Relaxed surfaces of Ba2RhO4 (I4/mmm)

Miller indices refer to the conventional cell with roughly a = 4.0 Å, c = 13.2 Å. A slab's termination, or an adsorbate's site, needn't be the most stable one. Unless it was free, the lattice is the bulk crystal's, which may come from another functional.

A (001) slab (4 Ba, 8 O and 2 Rh atoms, net moment 2.2 μB), relaxed in r2SCAN:
14
Lattice="4.0052 0 0 0 4.0052 0 0 0 26.5575" pbc="T T F"
O 0 0 7.925
Ba 2.003 2.003 8.04
Rh 0 0 9.944
O 2.003 0 9.925
O 0 2.003 9.925
Ba 2.003 2.003 11.87
O 0 0 12
O 2.003 2.003 14.557
Ba 0 0 14.688
O 2.003 0 16.632
O 0 2.003 16.632
Rh 2.003 2.003 16.614
Ba 0 0 18.518
O 2.003 2.003 18.633
